Relaxed surfaces of Pr3Zn2Ca (P4/mmm)

Miller indices refer to the conventional cell with roughly a = 3.7 Å, c = 13.0 Å. A slab's termination, or an adsorbate's site, needn't be the most stable one. Unless it was free, the lattice is the bulk crystal's, which may come from another functional.

A (001) slab (2 Ca, 6 Pr and 4 Zn atoms, net moment 0.3 μB), relaxed in r2SCAN with the first 7 atoms held:
12
Lattice="3.7672 0 0 0 3.7672 0 0 0 38.2036" pbc="T T F"
Zn 1.884 1.884 13.119
Pr 0 0 14.81
Ca 1.884 1.884 17.671
Pr 0 0 20.532
Zn 1.884 1.884 22.224
Pr 0 0 24.047
Zn 1.884 1.884 25.871
Pr 0 0 7.808
Zn 1.884 1.884 9.44
Pr 0 0 11.3
Pr 0 0 27.572
Ca 1.884 1.884 30.35
